Relaxed point defects in HfZr5C4 (C2/m)

Each is one defect in a periodic cell, named by the atoms that it adds and removes. Nearby atoms may have rearranged, and its site needn't be the most stable one. Unless it was free, the lattice is the bulk crystal's, which may come from another functional.

O in place of one C atom (C23Hf6OZr30), relaxed in r2SCAN:
60
Lattice="5.6032 -4.9968 6.4741 5.6032 4.9968 6.4741 -3.202 0 12.9418" pbc="T T T"
Zr -0.791 0.003 3.235
Zr 3.778 -3.32 4.41
Zr 3.785 0.004 4.434
Zr 3.777 3.327 4.41
C 3.353 -1.652 5.903
C 3.353 1.659 5.904
Hf 5.6 -1.709 6.52
Hf 5.6 1.715 6.52
C 0.676 0.003 7.049
Zr 2.988 -3.331 7.447
Zr 2.988 3.338 7.448
Zr 2.99 0.003 7.455
C 5.237 -3.32 8.094
C 5.245 0.002 8.074
C 5.237 3.325 8.093
Zr 4.808 -1.667 9.722
Zr 4.808 1.672 9.722
Zr 2.18 -3.328 10.881
Zr 2.177 0.001 10.89
Zr 2.18 3.33 10.881
C 4.384 -3.327 11.327
C 4.384 0.002 11.328
C 4.384 3.331 11.327
Zr 6.627 -3.33 11.973
Zr 6.622 0.003 11.98
Zr 6.627 3.337 11.973
C 1.732 -1.665 12.367
C 8.937 0.004 12.373
C 1.732 1.667 12.367
Hf 3.998 -4.994 12.947
Hf 4.006 -1.665 12.94
Hf -3.197 0.003 12.945
Hf 4.006 1.67 12.94
C 6.279 -1.662 13.524
C -0.924 0.001 13.514
C 6.279 1.668 13.524
Zr 1.381 -3.331 13.912
Zr 1.385 0.001 13.931
Zr 1.381 3.333 13.912
C 3.62 -3.325 14.565
C 3.618 0.002 14.595
C 3.62 3.329 14.565
Zr 5.834 -3.331 15.004
Zr 5.828 0.004 15.02
Zr 5.834 3.337 15.004
Zr 3.217 -1.713 16.132
Zr 3.217 1.716 16.132
C 2.782 -3.305 17.795
O 2.767 0.002 17.849
C 2.782 3.308 17.795
Zr 5.021 -3.329 18.437
Zr 5.035 0.001 18.444
Zr 5.021 3.331 18.437
C 7.316 0.001 18.834
C 4.664 -1.652 19.974
C 4.664 1.655 19.974
Zr 4.253 -3.335 21.481
Zr 4.241 0.001 21.477
Zr 4.252 3.338 21.481
Zr 8.8 0.002 22.654

One interstitial H atom (C16HHf4Zr20), relaxed in r2SCAN with the lattice free:
41
Lattice="-5.5958 -1.6665 -6.4673 1.6052 -6.6649 -6.4698 -1.6044 -6.6629 6.468" pbc="T T T"
H -2.611 -8.331 -9.179
Zr -2.98 -10.007 -7.444
Zr -2.98 -6.652 -7.444
C -0.668 -6.667 -7.062
C -3.327 -11.661 -5.904
C -3.325 -8.33 -5.901
C -3.328 -4.998 -5.902
Zr -1.011 -8.33 -5.511
Zr -1.008 -4.998 -5.51
C -5.973 -13.326 -4.863
C -5.981 -9.994 -4.86
C -5.977 -6.664 -4.861
C -5.974 -3.334 -4.859
Zr -3.769 -13.316 -4.427
Zr -3.774 -9.992 -4.422
Zr -3.773 -6.667 -4.422
Zr -3.77 -3.344 -4.426
Zr 0.787 -6.664 -3.251
Zr -1.826 -11.666 -2.075
Zr -1.815 -8.327 -2.078
Zr -1.821 -4.993 -2.076
Zr -1.815 -1.664 -2.075
C 0.381 -11.664 -1.639
C 0.385 -8.331 -1.632
C 0.385 -4.994 -1.633
C 0.379 -1.664 -1.634
Zr -4.584 -9.993 -0.98
Zr -4.581 -6.664 -0.98
C -2.271 -9.996 -0.596
C -2.271 -6.662 -0.595
C -2.273 -3.329 -0.592
Hf -0.002 -9.997 -0.016
Hf -0.001 -6.662 -0.015
Hf -0.003 -3.33 -0.015
C -4.929 -8.329 0.564
Zr -2.62 -8.33 0.955
Zr -2.615 -4.997 0.955
Zr -0.799 -9.997 3.219
Zr -0.801 -6.661 3.219
Zr -0.802 -3.329 3.222
Hf -1.605 -6.662 6.454

One interstitial N atom (C32Hf8NZr40), relaxed in r2SCAN with the lattice free:
81
Lattice="1.599 -6.655 -6.4689 0 -13.31 0 -14.4075 -26.6199 -0.0106" pbc="T T T"
Hf -5.622 -31.611 -6.459
Hf -5.62 -28.279 -6.467
Hf -5.62 -24.964 -6.467
Hf -5.622 -21.632 -6.459
Hf 1.576 -19.967 -6.468
Hf 1.594 -16.642 -6.455
Hf 1.579 -13.312 -6.454
Hf 1.594 -9.982 -6.455
C -10.549 -39.931 -5.901
C -10.546 -36.598 -5.888
C -10.559 -33.276 -5.9
C -10.546 -29.955 -5.888
C -3.353 -24.959 -5.887
C -3.354 -21.632 -5.883
C -3.354 -18.301 -5.883
C -3.353 -14.974 -5.887
Zr -8.254 -36.615 -5.499
Zr -8.231 -33.276 -5.5
Zr -8.254 -29.938 -5.499
Zr -8.227 -26.622 -5.48
Zr -1.036 -21.628 -5.488
Zr -1.036 -18.305 -5.488
Zr -1.036 -14.977 -5.483
Zr -1.036 -11.646 -5.483
C -13.194 -41.597 -4.85
C -13.194 -38.266 -4.85
C -13.211 -34.936 -4.845
C -13.211 -31.617 -4.845
C -6.007 -29.947 -4.837
C -6.001 -26.622 -4.847
C -6.007 -23.296 -4.837
C -6.005 -19.967 -4.846
Zr -10.988 -38.252 -4.421
Zr -11.014 -34.88 -4.368
Zr -11.014 -31.673 -4.368
Zr -10.988 -28.301 -4.421
Zr -3.793 -26.622 -4.398
Zr -3.798 -23.296 -4.399
Zr -3.8 -19.967 -4.398
Zr -3.798 -16.637 -4.399
Zr -13.539 -33.276 -3.216
Zr -6.421 -28.289 -3.226
Zr -6.421 -24.954 -3.226
Zr -6.436 -21.622 -3.224
Zr -6.436 -18.311 -3.224
Zr 0.779 -16.629 -3.227
Zr 0.785 -13.312 -3.229
Zr 0.779 -9.994 -3.227
N -11.36 -33.276 -2.699
Zr -9.043 -29.943 -2.051
Zr -9.042 -26.622 -2.064
Zr -9.043 -23.3 -2.051
Zr -1.843 -14.979 -2.055
Zr -1.843 -11.644 -2.055
Zr -9.14 -19.967 -2.048
Zr -1.839 -18.305 -2.045
Zr -1.839 -8.318 -2.045
C -6.84 -26.622 -1.612
C -6.846 -23.29 -1.611
C -6.845 -19.967 -1.631
C -6.846 -16.643 -1.611
C 0.367 -14.976 -1.609
C 0.367 -11.647 -1.609
C 0.355 -8.319 -1.614
C 0.355 -4.994 -1.614
Zr -11.796 -34.883 -1.02
Zr -11.796 -31.67 -1.02
Zr -11.807 -28.292 -0.963
Zr -11.807 -24.951 -0.963
Zr -4.599 -19.967 -0.965
Zr -4.602 -16.642 -0.964
Zr -4.607 -13.312 -0.962
Zr -4.602 -9.982 -0.964
C -9.489 -31.61 -0.562
C -9.496 -28.287 -0.57
C -9.496 -24.956 -0.57
C -9.489 -21.633 -0.562
C -2.284 -16.64 -0.565
C -2.29 -13.312 -0.573
C -2.284 -9.984 -0.565
C -2.29 -6.657 -0.561

One interstitial Li atom (C32Hf8LiZr40, net moment 0.7 μB), relaxed in r2SCAN with the lattice free:
81
Lattice="1.6032 -6.6716 -6.5005 0 -13.3432 0 -14.4496 -26.6865 -0.0118" pbc="T T T"
Hf -5.599 -28.363 -6.498
Hf -5.611 -25.026 -6.499
Hf -5.599 -21.688 -6.498
C -10.59 -33.355 -5.953
C -10.59 -30.04 -5.953
C -10.564 -40.044 -5.93
C -10.564 -36.694 -5.93
C -3.335 -25.026 -5.925
C -3.333 -21.692 -5.93
C -3.348 -18.354 -5.941
C -3.333 -15.016 -5.93
Zr -8.212 -33.412 -5.574
Zr -8.212 -29.983 -5.574
Zr -1.05 -18.354 -5.558
Zr -8.247 -36.704 -5.517
Zr -8.247 -26.69 -5.517
Zr -1.02 -21.696 -5.541
Zr -1.02 -15.012 -5.541
Zr -1.014 -11.683 -5.536
C -13.227 -41.708 -4.889
C -13.217 -38.369 -4.894
C -13.227 -35.03 -4.889
C -5.975 -30.02 -4.887
C -5.989 -26.692 -4.871
C -5.989 -23.359 -4.871
C -5.975 -20.031 -4.887
C 1.141 -18.354 -4.922
Zr -11.023 -38.369 -4.456
Zr -11.01 -34.992 -4.453
Zr -11.227 -31.697 -4.494
Zr -11.01 -28.403 -4.453
Zr -3.785 -26.692 -4.442
Zr -3.785 -23.36 -4.442
Zr -3.777 -20.025 -4.45
Zr -3.777 -16.683 -4.45
Li -9.028 -31.697 -3.902
Zr -6.418 -28.381 -3.254
Zr -6.41 -25.026 -3.257
Zr -6.418 -21.67 -3.254
Zr 0.753 -16.675 -3.256
Zr 0.802 -13.348 -3.265
Zr 0.802 -10.017 -3.265
Zr 0.753 -6.69 -3.256
Zr -6.371 -18.354 -3.249
Zr -9.04 -26.685 -2.084
Zr -9.04 -23.366 -2.084
Zr -1.83 -18.354 -2.069
Zr -1.833 -15.026 -2.077
Zr -1.836 -11.683 -2.089
Zr -1.833 -8.339 -2.077
Zr -9.044 -29.978 -2.007
Zr -9.044 -20.074 -2.007
C -6.835 -26.692 -1.639
C -6.835 -23.36 -1.639
C -6.828 -20.032 -1.618
C -6.828 -16.677 -1.618
C 0.378 -15.02 -1.635
C 0.376 -11.683 -1.65
C 0.378 -8.346 -1.635
C 0.386 -5.011 -1.637
Zr -11.829 -35.035 -0.991
Zr -11.801 -31.697 -1.004
Zr -11.829 -28.36 -0.991
Zr -11.823 -25.026 -0.97
Zr -4.591 -20.023 -0.978
Zr -4.591 -16.686 -0.978
Zr -4.599 -13.356 -0.99
Zr -4.599 -10.009 -0.99
C -9.49 -28.35 -0.574
C -9.495 -25.026 -0.604
C -9.49 -21.702 -0.574
C -9.498 -18.354 -0.552
C -2.272 -16.69 -0.582
C -2.285 -13.354 -0.603
C -2.285 -10.011 -0.603
C -2.272 -6.675 -0.582
Hf -14.443 -33.368 -0.016
Hf -14.443 -30.027 -0.016
Hf -7.214 -25.026 -0.013
Hf -0.024 -13.364 -0.036
Hf -0.024 -10.001 -0.036

One interstitial F atom (C32FHf8Zr40), relaxed in r2SCAN with the lattice free:
81
Lattice="1.6022 -6.659 -6.476 0 -13.318 0 -14.4149 -26.6359 -0.0053" pbc="T T T"
Hf -5.634 -31.632 -6.469
Hf -5.628 -28.306 -6.466
Hf -5.628 -24.969 -6.466
Hf -5.634 -21.643 -6.469
Hf 1.569 -16.648 -6.468
Hf 1.564 -13.32 -6.463
Hf 1.569 -9.992 -6.468
C -10.57 -39.956 -5.905
C -10.567 -36.626 -5.895
C -10.58 -33.297 -5.888
C -10.567 -29.967 -5.895
C -3.363 -24.973 -5.892
C -3.362 -21.644 -5.891
C -3.362 -18.313 -5.891
C -3.363 -14.984 -5.892
Zr -8.251 -36.629 -5.501
Zr -8.245 -33.297 -5.501
Zr -8.251 -29.965 -5.501
Zr -8.243 -26.638 -5.494
Zr -1.051 -21.644 -5.502
Zr -1.051 -18.313 -5.502
Zr -1.048 -14.984 -5.498
Zr -1.048 -11.655 -5.498
C -6.016 -29.965 -4.849
C -6.013 -26.638 -4.849
C -6.016 -23.31 -4.849
C -6.012 -19.979 -4.847
C 1.192 -14.985 -4.846
C 1.192 -11.654 -4.846
C 1.188 -8.317 -4.844
C 1.188 -5.004 -4.844
Zr -11.019 -38.29 -4.405
Zr -11.026 -34.976 -4.436
Zr -11.026 -31.617 -4.436
Zr -11.019 -28.303 -4.405
Zr -3.807 -26.638 -4.405
Zr -3.809 -23.31 -4.404
Zr -3.811 -19.979 -4.405
Zr -3.809 -16.647 -4.404
Zr 0.715 -6.661 -3.253
Zr -6.436 -28.304 -3.232
Zr -6.436 -24.971 -3.232
Zr -6.427 -21.646 -3.232
Zr -6.427 -18.311 -3.232
Zr 0.764 -16.637 -3.232
Zr 0.765 -13.32 -3.234
Zr 0.764 -10.003 -3.232
F -11.394 -33.297 -2.703
Zr -9.06 -29.959 -2.058
Zr -9.062 -26.638 -2.057
Zr -9.06 -23.317 -2.058
Zr -1.857 -18.315 -2.054
Zr -1.854 -14.987 -2.058
Zr -1.854 -11.652 -2.058
Zr -1.857 -8.325 -2.054
Zr -9.008 -19.979 -2.039
C -6.855 -26.638 -1.615
C -6.857 -23.31 -1.616
C -6.85 -19.979 -1.612
C -6.857 -16.648 -1.616
C 0.351 -14.985 -1.615
C 0.351 -11.655 -1.615
C 0.353 -8.319 -1.618
C 0.353 -5.002 -1.618
Zr -11.827 -28.303 -0.969
Zr -11.827 -24.973 -0.969
Zr -4.616 -19.979 -0.966
Zr -4.62 -16.651 -0.967
Zr -4.622 -13.32 -0.967
Zr -4.62 -9.988 -0.967
Zr -11.84 -34.975 -0.943
Zr -11.84 -31.619 -0.943
C -9.511 -31.637 -0.581
C -9.51 -28.301 -0.569
C -9.51 -24.974 -0.569
C -9.511 -21.638 -0.581
C -2.303 -16.65 -0.571
C -2.306 -13.32 -0.579
C -2.303 -9.989 -0.571
C -2.303 -6.661 -0.568
Hf -0.036 -13.32 -0.004

One interstitial He atom (C32HeHf8Zr40), relaxed in r2SCAN with the lattice free:
81
Lattice="1.5949 -6.6592 -6.4904 0 -13.3184 0 -14.4234 -26.6368 -0.0237" pbc="T T T"
Hf -5.616 -31.633 -6.494
Hf -5.608 -28.31 -6.488
Hf -5.61 -24.973 -6.488
Hf -5.608 -21.636 -6.488
C -10.56 -33.301 -5.982
C -10.56 -29.964 -5.982
C -10.558 -39.956 -5.924
C -10.558 -36.628 -5.924
C -3.342 -24.973 -5.917
C -3.339 -21.643 -5.917
C -3.342 -18.314 -5.917
C -3.339 -14.986 -5.917
Zr -8.228 -36.628 -5.523
Zr -8.24 -33.296 -5.534
Zr -8.24 -29.969 -5.534
Zr -8.228 -26.637 -5.523
Zr -1.024 -21.643 -5.528
Zr -1.028 -18.314 -5.532
Zr -1.024 -14.985 -5.528
Zr -1.022 -11.655 -5.526
C -13.218 -44.951 -4.92
C -13.209 -41.629 -4.902
C -13.216 -38.292 -4.894
C -13.209 -34.955 -4.902
C -5.999 -29.967 -4.87
C -5.993 -26.635 -4.868
C -5.993 -23.311 -4.868
C -5.999 -19.979 -4.87
Zr -11.006 -34.95 -4.458
Zr -11.02 -31.633 -4.548
Zr -11.006 -28.315 -4.458
Zr -11.016 -38.292 -4.43
Zr -3.784 -26.639 -4.431
Zr -3.784 -23.308 -4.431
Zr -3.792 -19.978 -4.431
Zr -3.792 -16.65 -4.431
Zr 0.799 -16.654 -3.259
Zr 0.797 -13.327 -3.258
Zr 0.797 -9.983 -3.258
Zr 0.799 -6.656 -3.259
Zr -6.406 -28.305 -3.247
Zr -6.402 -24.973 -3.244
Zr -6.406 -21.641 -3.247
Zr -6.419 -18.314 -3.246
He -10.279 -31.633 -2.746
Zr -9.004 -29.929 -2.051
Zr -9.028 -26.639 -2.077
Zr -9.028 -23.307 -2.077
Zr -9.004 -20.018 -2.051
Zr -1.822 -18.314 -2.073
Zr -1.827 -14.99 -2.076
Zr -1.83 -11.655 -2.08
Zr -1.827 -8.32 -2.076
C -6.827 -26.634 -1.628
C -6.827 -23.313 -1.628
C -6.826 -19.985 -1.625
C -6.826 -16.643 -1.625
C 0.378 -14.993 -1.638
C 0.373 -11.655 -1.649
C 0.378 -8.317 -1.638
C 0.379 -4.996 -1.627
Zr -11.798 -34.946 -1.008
Zr -11.798 -28.319 -1.008
Zr -11.798 -24.973 -1.034
Zr -4.587 -19.977 -0.979
Zr -4.587 -16.651 -0.979
Zr -4.592 -13.323 -0.979
Zr -4.592 -9.987 -0.979
Zr -11.838 -31.633 -0.943
C -9.479 -28.297 -0.578
C -9.483 -24.973 -0.594
C -9.479 -21.65 -0.578
C -9.468 -18.314 -0.559
C -2.273 -16.65 -0.587
C -2.277 -13.321 -0.594
C -2.277 -9.989 -0.594
C -2.273 -6.66 -0.587
Hf -0.005 -13.326 -0.028
Hf -0.005 -9.983 -0.028
Hf -0.004 -6.662 -0.003
Hf -0.004 -3.33 -0.003

One interstitial O atom (C32Hf8OZr40), relaxed in r2SCAN with the lattice free:
81
Lattice="1.6006 -6.6539 -6.4681 0 -13.3077 0 -14.4053 -26.6154 -0.0065" pbc="T T T"
Hf -5.614 -31.607 -6.461
Hf -5.612 -28.278 -6.467
Hf -5.612 -24.958 -6.467
Hf -5.614 -21.629 -6.461
Hf 1.597 -16.638 -6.457
Hf 1.582 -13.31 -6.454
Hf 1.597 -9.982 -6.457
C -10.543 -39.926 -5.902
C -10.538 -36.595 -5.887
C -10.554 -33.272 -5.891
C -10.538 -29.949 -5.887
C -3.347 -24.956 -5.889
C -3.345 -21.629 -5.883
C -3.345 -18.299 -5.883
C -3.347 -14.972 -5.889
Zr -8.241 -36.609 -5.499
Zr -8.221 -33.272 -5.498
Zr -8.241 -29.935 -5.499
Zr -8.22 -26.618 -5.481
Zr -1.03 -21.625 -5.489
Zr -1.03 -18.302 -5.489
Zr -1.03 -14.974 -5.487
Zr -1.03 -11.646 -5.487
C -13.189 -41.591 -4.848
C -13.189 -38.26 -4.848
C -13.2 -34.927 -4.841
C -13.2 -31.616 -4.841
C -5.999 -29.942 -4.841
C -5.993 -26.618 -4.847
C -5.999 -23.294 -4.841
C -5.996 -19.964 -4.845
Zr -10.985 -38.252 -4.413
Zr -11.005 -34.898 -4.386
Zr -11.005 -31.646 -4.386
Zr -10.985 -28.292 -4.413
Zr -3.787 -26.618 -4.401
Zr -3.792 -23.293 -4.4
Zr -3.795 -19.964 -4.398
Zr -3.792 -16.634 -4.4
Zr -13.56 -33.272 -3.224
Zr -6.416 -28.285 -3.228
Zr -6.416 -24.951 -3.228
Zr -6.425 -21.624 -3.227
Zr -6.425 -18.304 -3.227
Zr 0.786 -16.623 -3.228
Zr 0.789 -13.31 -3.231
Zr 0.786 -9.997 -3.228
O -11.359 -33.272 -2.7
Zr -9.038 -29.936 -2.057
Zr -9.039 -26.618 -2.062
Zr -9.038 -23.3 -2.057
Zr -1.833 -18.303 -2.05
Zr -1.836 -14.978 -2.057
Zr -1.836 -11.642 -2.057
Zr -1.833 -8.317 -2.05
Zr -9.087 -19.964 -2.044
C -6.833 -26.618 -1.614
C -6.839 -23.29 -1.614
C -6.846 -19.964 -1.628
C -6.839 -16.638 -1.614
C 0.371 -14.974 -1.612
C 0.371 -11.646 -1.612
C 0.366 -8.315 -1.617
C 0.366 -4.997 -1.617
Zr -11.8 -34.9 -0.993
Zr -11.8 -31.644 -0.993
Zr -11.802 -28.286 -0.963
Zr -11.802 -24.949 -0.963
Zr -4.597 -19.964 -0.97
Zr -4.598 -16.64 -0.967
Zr -4.601 -13.31 -0.964
Zr -4.598 -9.98 -0.967
C -9.487 -31.609 -0.571
C -9.489 -28.282 -0.57
C -9.489 -24.954 -0.57
C -9.487 -21.627 -0.571
C -2.28 -16.638 -0.568
C -2.285 -13.31 -0.577
C -2.28 -9.982 -0.568
C -2.285 -6.656 -0.566
Hf -0.018 -13.31 -0.004
